Relaxed structures from a DFT study of interstitial H in amorphous In-Ga oxide (In:Ga = 1:2)

They can include metastable forms and reference structures, such as a clean host or a free molecule. Learned potentials proposed many of the starting structures, and made any amorphous part.

A periodic cell (Ga48HIn24O108, charge +1), relaxed in HSE06:
181
Lattice="13.0972 0 0 0 13.0972 0 0 0 13.0972" pbc="T T T"
O 10.607 9.412 0.026
O 1.023 5.926 0.12
O 3.164 9.053 0.302
Ga 10.218 11.188 0.339
Ga 12.991 1.728 0.504
O 0.615 10.387 0.511
O 8.342 10.854 0.451
O 11.162 12.748 0.663
Ga 2.61 3.22 0.812
In 4.523 0.182 0.901
O 3.868 5.966 0.938
Ga 8.54 6.063 0.95
O 5.758 11.579 0.982
O 6.888 5.468 1.099
O 12.626 7.998 1.165
O 6.252 1.531 1.302
Ga 11.201 4.194 1.375
O 0.689 0.411 1.46
O 3.12 1.589 1.504
O 11.562 2.416 1.513
O 9.051 7.778 1.657
O 9.477 4.682 1.828
Ga 0.22 6.435 1.779
In 10.051 1.008 1.901
In 12.823 11.739 1.966
In 1.861 9.135 2.061
Ga 7.064 10.858 2.061
In 10.979 8.646 2.308
O 10.947 10.771 2.311
O 2.45 4.102 2.438
O 12.589 4.871 2.428
O 6.796 9.062 2.428
O 3.259 12.207 2.377
Ga 3.172 5.841 2.591
O 1.764 7.07 2.581
Ga 2.085 0.499 2.716
Ga 6.721 2.077 2.961
O 8.552 1.672 3.2
O 3.613 9.417 3.165
Ga 8.204 8.222 3.349
O 0.632 10.239 3.303
O 8.224 11.856 3.272
Ga 8.454 4.624 3.409
O 6.786 3.815 3.504
O 11.686 7.139 3.487
O 10.919 0.097 3.603
O 4.52 6.33 3.748
Ga 3.934 11.145 3.695
O 8.207 6.361 3.843
In 5.22 8.313 3.768
O 5.748 11.144 3.813
Ga 10.031 11.441 3.86
O 0.512 12.782 3.885
O 9.601 9.353 4.021
O 0.326 2.599 4.095
Ga 2.3 3.135 4.105
O 5.889 0.942 4.165
Ga 13.008 4.393 4.155
O 2.681 1.291 4.281
Ga 6.838 12.421 4.462
Ga 12.404 1.045 4.582
O 4.086 3.292 4.597
O 9.471 3.95 4.741
O 1.615 4.811 4.812
Ga 1.022 11.25 4.804
Ga 9.196 2.114 4.864
In 5.431 4.769 4.887
O 7.038 8.165 4.895
Ga 4.315 1.523 5.212
Ga 11.244 6.796 5.184
O 2.843 11.376 5.192
O 10.971 2.084 5.369
O 11.941 5.076 5.482
Ga 7.945 6.631 5.75
O 10.58 11.379 5.686
O 4.861 9.029 5.817
O 9.662 7.165 6.065
O 2.059 7.894 6.115
O 7.936 2.051 6.196
O 7.071 5.026 6.201
O 11.961 8.188 6.201
In 10.05 9.341 6.207
O 7.324 12.575 6.188
Ga 10.912 3.736 6.252
O 4.566 0.052 6.411
O 12.774 0.432 6.372
In 2.429 5.825 6.397
O 0.515 10.54 6.41
O 4.437 5.673 6.507
Ga 6.564 9.1 6.531
Ga 0.505 8.731 6.602
O 5.321 2.447 6.749
O 8.123 10.065 6.689
Ga 6.388 0.951 6.929
Ga 3.283 11.967 6.936
O 2.266 2.221 7.006
Ga 3.508 8.762 6.953
Ga 11.263 12.568 6.966
Ga 7.848 3.64 7.167
O 7.162 7.497 7.337
O 9.548 4.357 7.369
Ga 0.993 1.075 7.564
O 10.293 0.843 7.766
O 11.963 3.306 7.846
Ga 7.473 11.484 7.758
O 3.36 10.344 7.934
O 1.839 12.57 7.915
In 3.819 2.687 8.19
O 1.665 5.043 8.168
In 5.532 6.313 8.202
O 6.14 10.217 8.203
O 3.702 7.542 8.338
O 10.175 9.172 8.325
O 11.895 5.968 8.379
O 6.617 0.039 8.545
O 0.671 8.757 8.511
O 11.837 11.694 8.492
O 7.497 2.642 8.713
Ga 13.044 4.573 8.698
In 0.655 10.972 8.66
Ga 10.16 5.253 8.823
Ga 11.448 1.807 8.896
O 4.543 4.566 9.118
O 7.115 5.08 9.085
In 8.312 8.326 9.062
O 8.729 11.803 9.117
In 8.61 0.886 9.17
O 0.146 1.443 9.22
In 11.68 7.868 9.223
Ga 4.783 10.588 9.406
O 9.689 6.87 9.618
O 4.097 12.375 9.593
Ga 2.792 4.908 9.74
H 7.431 5.711 9.744
O 5.024 2.028 9.828
O 6.543 7.508 9.752
In 2.316 8.175 9.771
In 10.461 10.766 9.794
Ga 6.308 3.534 9.867
O 2.552 3.114 10.08
Ga 5.66 0.156 10.31
O 10.27 1.486 10.277
O 10.187 4.383 10.384
O 0.116 4.062 10.499
O 11.962 9.532 10.465
O 4.169 9.237 10.597
O 1.517 11.126 10.56
O 2.073 6.265 10.656
O 8.698 9.575 10.786
Ga 2.732 12.466 10.846
Ga 0.797 2.245 10.898
O 5.934 11.311 10.934
O 7.454 0.503 11.017
Ga 5.538 7.948 11.132
O 12.017 6.805 11.21
O 2.246 1.038 11.333
Ga 3.78 2.195 11.334
In 7.942 11.499 11.329
Ga 10.339 5.821 11.463
O 4.615 6.468 11.582
O 1.396 8.583 11.609
O 10.049 11.98 11.593
O 6.594 3.614 11.684
Ga 10.621 0.725 11.944
O 12.408 1.338 11.908
Ga 13.045 5.289 11.891
O 4.966 0.846 12.036
In 12.443 8.696 12.305
Ga 1.93 10.262 12.314
O 8.988 6.66 12.368
O 3.278 11.606 12.438
O 6.391 8.805 12.506
In 7.225 1.85 12.606
O 3.879 3.543 12.608
In 2.766 7 12.619
In 4.911 10.279 12.712
In 8.547 8.729 12.757
O 1.041 3.016 12.928
In 5.409 5.036 12.919
O 11.439 4.959 12.856
O 9.227 1.4 13.095

A periodic cell (Ga48HIn24O108, charge -1), relaxed in r2SCAN:
181
Lattice="13.0972 0 0 0 13.0972 0 0 0 13.0972" pbc="T T T"
O 7.077 3.856 0
In 5.276 5.08 0.096
O 0.686 6.095 0.162
O 3.103 8.986 0.337
Ga 10.254 11.15 0.307
Ga 13.055 1.901 0.521
O 8.36 10.872 0.473
Ga 8.072 5.345 0.58
O 0.717 10.558 0.638
O 11.223 12.733 0.603
Ga 2.69 3.412 0.841
In 4.522 0.163 0.85
O 3.361 5.475 0.952
O 5.72 11.511 0.979
O 6.619 6.23 1.172
O 12.695 8.215 1.244
O 6.328 1.261 1.35
Ga 11.068 4.192 1.36
O 0.691 0.557 1.489
O 3.19 1.686 1.459
O 11.575 2.444 1.548
O 9.306 4.561 1.743
O 9.169 7.978 1.681
In 10.077 0.987 1.861
Ga 0.019 6.57 1.96
Ga 7.084 10.874 2.031
In 12.826 11.851 2.026
In 1.76 9.19 2.086
O 10.934 10.833 2.281
O 12.459 4.894 2.443
In 10.98 8.735 2.357
O 6.779 9.091 2.42
O 3.249 12.264 2.368
Ga 2.139 0.628 2.64
O 1.673 7.087 2.629
O 2.333 3.956 2.661
Ga 2.921 5.74 2.742
Ga 6.772 2.072 2.89
O 8.553 1.571 3.169
O 3.559 9.457 3.172
O 6.766 3.862 3.286
Ga 8.221 8.19 3.261
O 8.239 11.846 3.275
Ga 8.471 4.67 3.44
O 0.597 10.29 3.415
O 11.85 7.233 3.535
O 10.949 0.093 3.587
O 4.459 6.308 3.573
In 5.185 8.302 3.683
Ga 3.932 11.183 3.678
O 5.741 11.191 3.815
O 8.596 6.418 3.858
Ga 10.034 11.428 3.868
O 0.526 12.848 3.892
O 5.902 0.971 4.144
O 9.62 9.379 4.07
Ga 13.021 4.446 4.162
O 2.678 1.28 4.284
O 0.319 2.65 4.297
Ga 2.247 3.126 4.395
Ga 6.875 12.44 4.446
O 9.693 3.836 4.47
Ga 12.408 1.05 4.631
Ga 9.258 2.054 4.795
In 5.411 4.815 4.753
O 7.009 8.032 4.806
Ga 1.079 11.353 4.849
O 4.071 3.269 4.894
O 1.631 4.922 4.896
Ga 4.338 1.441 5.08
Ga 11.266 6.823 5.213
O 2.919 11.526 5.228
O 10.973 1.986 5.467
O 11.945 5.103 5.502
Ga 8.016 6.625 5.713
O 10.635 11.369 5.681
O 7.195 4.986 5.773
O 4.873 9.076 5.753
O 7.958 2.07 6.046
O 2.091 7.953 6.027
Ga 10.873 3.726 6.186
O 9.709 7.177 6.162
In 10.01 9.362 6.228
O 7.282 12.593 6.189
O 11.979 8.193 6.296
O 12.864 0.39 6.393
O 4.541 5.87 6.357
Ga 6.577 9.03 6.441
O 0.575 10.587 6.436
O 8.044 10.125 6.495
O 4.562 0.332 6.561
In 2.509 5.899 6.555
Ga 0.548 8.764 6.572
Ga 3.536 8.784 6.921
Ga 6.519 1.041 6.97
O 2.292 2.357 7.005
O 5.748 2.725 6.985
Ga 3.375 12.057 7.01
Ga 11.36 12.493 6.979
Ga 7.615 3.644 7.093
O 9.454 4.418 7.126
O 7.183 7.487 7.32
Ga 1.072 1.137 7.559
Ga 7.44 11.439 7.727
O 10.349 0.693 7.791
O 11.884 3.263 7.809
O 3.443 10.374 7.899
O 1.903 12.628 7.954
In 3.998 2.756 8.123
O 1.428 5.176 8.184
In 5.566 6.178 8.215
O 3.602 7.51 8.272
O 10.032 9.158 8.327
O 6.228 10.072 8.282
O 11.655 5.917 8.353
O 7.269 4.935 8.524
O 0.691 8.753 8.487
O 11.856 11.575 8.505
O 6.636 13.09 8.539
O 8.029 2.49 8.644
Ga 9.824 5.384 8.6
Ga 12.858 4.578 8.676
In 0.715 10.975 8.652
Ga 11.456 1.752 8.847
O 4.184 4.723 8.889
In 11.605 7.848 9.105
O 8.703 11.656 9.107
In 8.72 0.678 9.248
O 0.161 1.418 9.188
In 8.134 8.32 9.152
Ga 4.832 10.521 9.447
O 4.112 12.286 9.574
Ga 2.574 4.905 9.715
O 9.608 6.9 9.652
O 4.842 1.85 9.76
O 6.428 7.311 9.806
In 2.282 8.142 9.793
In 10.439 10.68 9.834
Ga 7.783 3.802 9.899
O 2.42 3.14 10.161
O 9.575 4.401 10.215
Ga 5.66 0.182 10.264
O 10.369 1.465 10.308
O 11.948 9.415 10.423
O 13.019 4.021 10.467
O 4.129 9.165 10.594
O 1.499 11.139 10.579
O 1.936 6.258 10.717
Ga 0.813 2.233 10.832
Ga 2.757 12.459 10.828
O 8.652 9.479 10.885
O 7.476 0.437 11.049
H 6.811 3.4 11.001
O 5.908 11.261 10.953
O 11.87 6.672 11.171
Ga 5.46 7.838 11.193
Ga 3.789 2.192 11.265
O 2.254 1.013 11.368
Ga 10.169 5.789 11.361
In 7.9 11.415 11.435
O 1.312 8.614 11.638
O 10.058 11.954 11.563
O 4.461 6.484 11.822
O 12.496 1.403 11.939
Ga 10.716 0.692 11.968
O 5.05 0.869 12.036
Ga 12.919 5.153 11.952
In 12.361 8.504 12.264
Ga 1.872 10.287 12.342
O 8.835 6.462 12.401
O 3.281 11.591 12.437
O 6.364 8.784 12.474
In 7.225 1.825 12.647
O 4.006 3.472 12.573
O 11.235 4.741 12.722
In 2.561 6.956 12.701
In 4.863 10.209 12.724
In 8.482 8.554 12.891
O 1.062 3.243 12.979
O 10.617 9.393 13.027
O 9.289 1.374 13.059

A periodic cell (Ga48HIn24O108, charge -1), relaxed in HSE06:
181
Lattice="13.0972 0 0 0 13.0972 0 0 0 13.0972" pbc="T T T"
In 5.302 5.058 0.068
O 0.766 5.976 0.058
O 3.129 8.957 0.314
Ga 10.272 11.135 0.315
Ga 13.056 1.848 0.53
O 8.377 10.892 0.472
Ga 8.082 5.343 0.577
O 11.227 12.706 0.624
O 0.717 10.459 0.671
Ga 2.697 3.375 0.83
In 4.558 0.185 0.878
O 3.404 5.491 0.919
O 5.734 11.524 0.992
O 12.476 8.012 1.142
O 6.614 6.162 1.204
O 6.34 1.315 1.341
Ga 11.06 4.186 1.363
O 0.699 0.5 1.488
O 3.195 1.669 1.483
O 11.594 2.447 1.559
O 9.222 8.084 1.693
O 9.305 4.569 1.753
Ga 0.116 6.481 1.751
In 10.106 0.981 1.867
Ga 7.102 10.883 2.036
In 12.834 11.806 2.023
In 1.844 9.198 2.086
O 10.965 10.763 2.282
O 6.786 9.103 2.426
O 3.284 12.267 2.384
O 12.393 4.99 2.468
O 1.689 7.096 2.501
In 11.042 8.664 2.503
Ga 2.14 0.598 2.647
O 2.324 3.998 2.613
Ga 2.964 5.763 2.686
Ga 6.793 2.075 2.906
O 8.576 1.575 3.163
O 3.609 9.46 3.159
O 6.782 3.862 3.301
Ga 8.235 8.213 3.252
O 8.242 11.852 3.281
O 0.646 10.286 3.38
Ga 8.475 4.695 3.453
O 10.965 0.064 3.57
O 4.459 6.323 3.578
In 5.212 8.298 3.681
Ga 3.954 11.183 3.692
O 11.953 7.392 3.827
O 5.754 11.2 3.837
O 8.608 6.446 3.855
Ga 10.047 11.425 3.852
O 0.524 12.84 3.9
O 5.9 0.973 4.131
O 9.604 9.411 4.099
Ga 12.994 4.499 4.173
O 2.663 1.305 4.273
O 0.299 2.689 4.26
Ga 2.233 3.151 4.323
O 9.691 3.855 4.481
Ga 6.884 12.447 4.466
Ga 12.423 1.06 4.633
Ga 9.249 2.082 4.791
O 4.06 3.283 4.832
In 5.405 4.817 4.75
O 7.022 8.047 4.797
Ga 1.073 11.335 4.836
O 1.617 4.932 4.872
Ga 4.332 1.465 5.068
O 2.91 11.503 5.219
O 10.966 1.984 5.44
Ga 11.32 6.852 5.413
O 11.939 5.093 5.555
Ga 8.014 6.648 5.706
O 4.867 9.048 5.737
O 10.619 11.372 5.689
O 7.193 5.009 5.753
O 7.945 2.086 6.034
O 2.09 7.95 6.055
Ga 10.877 3.7 6.214
O 9.694 7.235 6.2
In 9.896 9.419 6.225
O 7.283 12.629 6.205
O 12.858 0.413 6.406
O 4.509 5.829 6.355
Ga 6.556 9.034 6.431
O 7.961 10.187 6.436
O 0.49 10.59 6.387
O 4.557 0.332 6.526
In 2.488 5.891 6.529
O 12.026 8.082 6.701
Ga 0.585 8.795 6.652
Ga 3.546 8.786 6.934
Ga 6.506 1.05 6.987
O 5.722 2.722 6.959
Ga 3.388 12.054 6.982
Ga 11.366 12.487 6.983
O 2.311 2.337 7.057
Ga 7.6 3.649 7.068
O 9.441 4.377 7.139
O 7.151 7.497 7.305
Ga 1.085 1.121 7.578
Ga 7.435 11.46 7.743
O 10.36 0.693 7.795
O 11.905 3.218 7.802
O 3.582 10.405 7.862
O 1.904 12.593 7.926
In 4.009 2.756 8.137
O 1.404 5.183 8.166
In 5.538 6.191 8.204
O 3.675 7.529 8.278
O 9.885 9.218 8.296
O 6.299 10.047 8.348
O 11.561 5.822 8.414
O 7.247 4.938 8.492
O 0.959 8.937 8.496
O 11.846 11.581 8.523
O 6.607 13.084 8.548
O 7.963 2.482 8.644
Ga 9.716 5.333 8.637
Ga 12.841 4.557 8.663
In 0.703 11.022 8.703
Ga 11.483 1.72 8.855
O 4.177 4.716 8.876
In 11.437 7.822 8.909
O 8.715 11.701 9.099
In 8.727 0.704 9.244
O 0.182 1.396 9.211
In 8.06 8.361 9.153
Ga 4.864 10.536 9.455
O 9.538 6.907 9.609
O 4.103 12.272 9.633
Ga 2.563 4.904 9.688
O 4.824 1.837 9.768
O 6.42 7.291 9.808
In 2.359 8.171 9.809
In 10.422 10.663 9.84
Ga 7.661 3.796 9.891
O 2.421 3.162 10.205
Ga 5.654 0.181 10.287
O 10.37 1.483 10.303
O 9.44 4.413 10.266
O 11.913 9.299 10.256
O 13.023 4.004 10.452
O 4.166 9.178 10.607
O 1.464 11.174 10.641
O 2.007 6.297 10.67
Ga 0.828 2.228 10.864
H 6.614 3.397 10.924
O 8.627 9.515 10.867
Ga 2.765 12.447 10.893
O 5.934 11.279 10.976
O 7.481 0.468 11.053
O 11.813 6.629 11.163
Ga 5.494 7.843 11.21
Ga 3.79 2.187 11.276
O 2.266 1.014 11.38
Ga 10.112 5.8 11.358
In 7.922 11.45 11.437
O 10.07 11.971 11.546
O 1.29 8.598 11.646
O 4.51 6.478 11.82
O 12.487 1.38 11.947
Ga 12.839 5.15 11.893
Ga 10.711 0.687 11.955
O 5.04 0.853 12.049
In 12.314 8.479 12.161
O 8.838 6.505 12.437
Ga 1.865 10.254 12.354
O 6.389 8.793 12.488
O 3.276 11.55 12.475
O 4.036 3.445 12.601
In 7.263 1.835 12.652
O 11.206 4.718 12.723
In 2.606 6.941 12.658
In 4.891 10.222 12.728
In 8.534 8.601 12.881
O 10.617 9.446 12.853
O 1.085 3.153 12.982
O 7.136 3.875 12.991
O 9.309 1.358 13.074

A periodic cell (Ga48HIn24O108, charge -1), relaxed in r2SCAN:
181
Lattice="13.0972 0 0 0 13.0972 0 0 0 13.0972" pbc="T T T"
O 9.239 1.325 0.001
O 10.588 9.39 0.052
O 0.887 5.94 0.167
O 3.09 9.111 0.326
Ga 10.216 11.18 0.325
O 8.331 10.845 0.448
Ga 13.036 1.813 0.506
O 0.584 10.473 0.503
O 11.187 12.734 0.65
O 3.896 5.937 0.737
In 4.442 13.082 0.739
Ga 2.744 3.175 0.79
O 5.693 11.393 0.84
Ga 8.593 6.125 1.149
O 6.824 5.605 1.239
O 12.715 8.09 1.246
O 6.287 1.283 1.341
Ga 11.194 4.213 1.325
O 0.689 0.466 1.45
O 3.21 1.523 1.463
O 11.568 2.438 1.508
O 9.122 7.836 1.719
O 9.446 4.636 1.839
In 10.052 1.013 1.903
Ga 0.208 6.46 1.858
H 6.294 5.869 2.008
Ga 7.003 10.836 1.991
In 12.813 11.789 1.975
In 1.813 9.179 2.05
O 10.934 10.798 2.311
O 3.175 12.128 2.338
O 2.62 4.062 2.445
Ga 3.264 5.834 2.433
In 11.045 8.695 2.38
O 6.812 9.035 2.426
O 12.549 4.882 2.458
O 1.849 7.05 2.519
Ga 2.102 0.505 2.643
Ga 6.735 2.016 2.917
O 3.559 9.386 3.231
O 8.226 11.824 3.227
O 8.542 1.605 3.264
O 0.612 10.262 3.346
O 6.76 3.781 3.391
Ga 8.232 8.266 3.392
Ga 8.448 4.575 3.488
O 4.747 6.262 3.469
O 10.931 0.108 3.601
O 11.81 7.182 3.562
O 8.216 6.356 3.737
Ga 3.909 11.128 3.671
O 5.733 11.187 3.705
In 5.219 8.308 3.764
Ga 10.034 11.457 3.864
O 0.503 12.812 3.872
O 9.64 9.364 4.05
O 0.334 2.645 4.131
O 5.875 0.955 4.184
O 2.639 1.322 4.2
Ga 2.294 3.199 4.156
Ga 12.987 4.433 4.209
Ga 6.864 12.415 4.399
Ga 12.422 1.077 4.607
O 9.596 3.886 4.655
O 4.056 3.257 4.837
O 1.622 4.872 4.822
Ga 1.053 11.308 4.822
Ga 9.211 2.068 4.927
In 5.439 4.752 4.866
O 7.048 8.138 4.893
Ga 4.248 1.433 5.075
Ga 11.284 6.812 5.247
O 2.894 11.551 5.188
O 10.987 2.046 5.44
O 11.929 5.083 5.561
Ga 7.935 6.629 5.748
O 10.63 11.374 5.671
O 4.869 9.089 5.76
O 7.171 4.988 5.959
O 9.652 7.184 6.016
O 2.035 7.947 5.982
O 7.291 12.618 6.122
O 8.03 2.081 6.304
Ga 10.816 3.747 6.287
O 4.505 5.878 6.349
O 11.951 8.179 6.334
In 10.025 9.358 6.25
O 12.871 0.44 6.369
O 0.543 10.566 6.407
O 4.561 0.312 6.51
In 2.469 5.889 6.491
Ga 6.557 9.099 6.534
O 8.084 10.142 6.529
Ga 0.523 8.752 6.626
Ga 6.46 1.063 6.886
Ga 3.472 8.811 6.868
Ga 11.378 12.528 6.948
O 2.367 2.281 7.03
O 5.729 2.779 7.002
Ga 3.333 12.082 6.981
O 9.422 4.433 7.315
O 7.17 7.509 7.349
Ga 7.556 3.696 7.356
Ga 1.082 1.14 7.582
Ga 7.458 11.509 7.684
O 10.376 0.74 7.78
O 11.863 3.268 7.843
O 3.376 10.405 7.822
O 1.856 12.603 7.934
O 1.439 5.086 8.104
O 6.14 10.232 8.142
In 3.986 2.848 8.171
O 3.572 7.536 8.192
In 5.485 6.301 8.278
O 10.062 9.129 8.346
O 6.661 0.077 8.472
O 11.684 5.934 8.456
O 0.707 8.745 8.528
O 11.871 11.598 8.456
Ga 12.88 4.561 8.692
In 0.719 10.947 8.695
O 7.142 5.014 8.797
Ga 9.893 5.37 8.775
Ga 11.492 1.749 8.895
O 7.909 2.63 8.949
O 4.14 4.809 8.94
O 8.718 11.727 9.065
In 8.708 0.779 9.169
O 0.193 1.444 9.212
In 11.677 7.885 9.216
In 8.159 8.291 9.169
Ga 4.766 10.604 9.351
O 4.103 12.41 9.492
Ga 2.51 4.979 9.732
O 9.622 6.927 9.75
O 6.269 7.669 9.742
O 4.914 1.959 9.778
In 10.446 10.743 9.77
In 2.448 8.122 9.873
Ga 5.664 0.232 10.189
O 2.429 3.207 10.203
Ga 7.756 3.949 10.212
O 10.352 1.46 10.31
O 9.591 4.467 10.408
O 12.931 3.979 10.48
O 11.955 9.548 10.456
O 3.785 9.657 10.563
O 1.379 11.297 10.635
O 1.484 6.154 10.656
O 8.682 9.546 10.832
O 5.929 11.275 10.84
Ga 2.764 12.489 10.788
Ga 0.825 2.277 10.891
O 7.49 0.415 10.966
O 3.875 7.019 11.09
Ga 3.811 2.21 11.249
O 11.866 6.851 11.235
O 2.292 1.051 11.347
In 7.909 11.464 11.323
Ga 5.718 7.215 11.404
Ga 10.219 5.873 11.503
O 1.308 8.636 11.627
O 10.059 11.951 11.581
Ga 13.065 5.398 11.746
O 12.463 1.354 11.931
O 7.049 3.586 11.861
Ga 10.682 0.689 11.972
O 5.075 0.846 12.006
In 12.415 8.738 12.327
Ga 1.905 10.336 12.277
In 4.865 10.11 12.446
O 3.292 11.683 12.434
O 8.86 6.611 12.496
O 6.348 8.609 12.504
In 7.172 1.661 12.611
O 4.06 3.456 12.615
In 5.516 5.013 12.608
In 2.57 7.075 12.687
O 11.367 4.928 12.768
In 8.482 8.718 12.798
O 1.133 3.06 12.962

A periodic cell (Ga48HIn24O108, charge -1), relaxed in HSE06:
181
Lattice="13.0972 0 0 0 13.0972 0 0 0 13.0972" pbc="T T T"
O 9.245 1.314 0.009
O 10.58 9.412 0.017
O 0.926 5.923 0.115
O 3.11 9.111 0.324
Ga 10.206 11.182 0.313
O 8.325 10.849 0.443
Ga 13.034 1.793 0.507
O 0.607 10.434 0.532
O 3.919 5.946 0.741
O 11.179 12.717 0.66
In 4.447 13.081 0.737
Ga 2.747 3.16 0.787
O 5.689 11.394 0.844
O 6.851 5.594 1.237
Ga 8.609 6.149 1.152
O 12.603 8.008 1.195
O 6.289 1.306 1.333
Ga 11.198 4.222 1.311
O 0.673 0.449 1.464
O 3.201 1.506 1.452
O 11.568 2.447 1.495
O 9.12 7.858 1.726
O 9.463 4.665 1.842
Ga 0.233 6.447 1.782
In 10.068 1.015 1.904
H 6.316 5.872 1.99
Ga 6.997 10.84 1.998
In 12.818 11.764 1.971
In 1.868 9.202 2.053
O 10.956 10.776 2.328
O 3.183 12.13 2.342
O 2.623 4.069 2.431
Ga 3.273 5.838 2.423
In 11.042 8.678 2.406
O 12.537 4.922 2.452
O 1.856 7.069 2.451
O 6.808 9.046 2.454
Ga 2.1 0.495 2.641
Ga 6.744 2.027 2.91
O 8.552 1.617 3.249
O 3.59 9.39 3.237
O 8.228 11.825 3.233
O 0.65 10.267 3.328
O 6.763 3.789 3.394
Ga 8.232 8.276 3.405
Ga 8.447 4.589 3.482
O 4.726 6.271 3.492
O 10.923 0.109 3.603
O 11.825 7.24 3.635
O 8.219 6.367 3.739
Ga 3.921 11.135 3.672
O 5.736 11.214 3.7
In 5.229 8.302 3.782
Ga 10.04 11.452 3.864
O 0.497 12.81 3.882
O 0.327 2.661 4.125
Ga 2.292 3.208 4.137
O 9.631 9.374 4.064
O 5.885 0.969 4.178
O 2.647 1.339 4.179
Ga 12.981 4.452 4.198
Ga 6.87 12.428 4.4
Ga 12.422 1.083 4.612
O 9.578 3.891 4.657
O 4.052 3.266 4.83
O 1.617 4.879 4.806
Ga 1.058 11.303 4.813
Ga 9.204 2.078 4.917
In 5.431 4.759 4.869
O 7.048 8.132 4.904
Ga 4.253 1.445 5.067
O 2.894 11.551 5.177
Ga 11.293 6.83 5.295
O 10.978 2.056 5.43
O 11.918 5.083 5.552
O 10.627 11.368 5.678
Ga 7.934 6.631 5.756
O 4.873 9.066 5.773
O 7.156 4.996 5.956
O 9.645 7.202 6.021
O 2.032 7.937 6.022
O 7.275 12.613 6.128
O 8.021 2.079 6.29
Ga 10.805 3.751 6.281
In 10.004 9.366 6.259
O 12.86 0.456 6.381
O 4.484 5.855 6.365
O 11.948 8.166 6.431
O 0.54 10.563 6.39
O 4.557 0.309 6.488
In 2.458 5.879 6.474
Ga 6.556 9.093 6.549
O 8.071 10.145 6.534
Ga 0.526 8.762 6.655
Ga 6.46 1.056 6.89
Ga 3.481 8.802 6.888
O 5.727 2.763 7.003
Ga 3.33 12.081 6.962
Ga 11.382 12.519 6.952
O 2.384 2.261 7.066
Ga 7.551 3.69 7.345
O 9.415 4.442 7.309
O 7.163 7.506 7.36
Ga 1.087 1.129 7.593
Ga 7.452 11.508 7.692
O 10.379 0.723 7.789
O 3.41 10.416 7.806
O 11.836 3.274 7.851
O 1.851 12.585 7.921
O 1.432 5.058 8.071
In 4.002 2.847 8.177
O 3.597 7.55 8.22
O 6.149 10.225 8.163
In 5.474 6.29 8.29
O 10.032 9.139 8.349
O 6.659 0.076 8.477
O 11.681 5.929 8.464
O 0.745 8.787 8.545
O 11.873 11.586 8.46
Ga 12.876 4.557 8.681
In 0.717 10.954 8.71
O 7.111 4.981 8.788
Ga 9.896 5.358 8.776
Ga 11.488 1.745 8.89
O 7.926 2.622 8.936
O 4.129 4.801 8.94
O 8.718 11.735 9.067
In 8.709 0.775 9.175
O 0.188 1.454 9.21
In 11.638 7.883 9.189
In 8.148 8.28 9.178
Ga 4.761 10.612 9.351
O 4.1 12.41 9.514
Ga 2.491 4.967 9.705
O 9.616 6.922 9.729
O 4.904 1.954 9.784
O 6.287 7.623 9.756
In 10.439 10.74 9.768
In 2.453 8.124 9.887
Ga 5.659 0.233 10.197
O 2.424 3.215 10.23
Ga 7.746 3.934 10.2
O 10.351 1.456 10.306
O 9.573 4.479 10.409
O 11.928 9.519 10.44
O 12.944 3.986 10.47
O 1.481 6.173 10.595
O 3.781 9.67 10.565
O 1.377 11.296 10.647
O 8.667 9.552 10.824
O 5.932 11.277 10.847
Ga 2.766 12.482 10.809
Ga 0.827 2.277 10.897
O 7.487 0.412 10.97
O 3.873 7.042 11.105
O 11.858 6.845 11.212
O 2.293 1.05 11.336
Ga 3.807 2.21 11.253
In 7.908 11.464 11.31
Ga 5.718 7.21 11.421
Ga 10.223 5.868 11.505
O 1.302 8.628 11.646
O 10.054 11.955 11.572
Ga 13.076 5.422 11.702
O 7.049 3.56 11.847
O 12.456 1.347 11.934
Ga 10.675 0.688 11.967
O 5.071 0.842 12.009
In 12.396 8.72 12.308
Ga 1.906 10.323 12.281
In 4.874 10.118 12.439
O 3.288 11.674 12.446
O 8.889 6.636 12.505
O 6.355 8.619 12.498
In 7.182 1.654 12.612
O 4.067 3.45 12.623
In 5.528 4.999 12.605
In 2.599 7.088 12.699
O 11.38 4.935 12.758
In 8.489 8.734 12.788
O 1.137 3.03 12.972
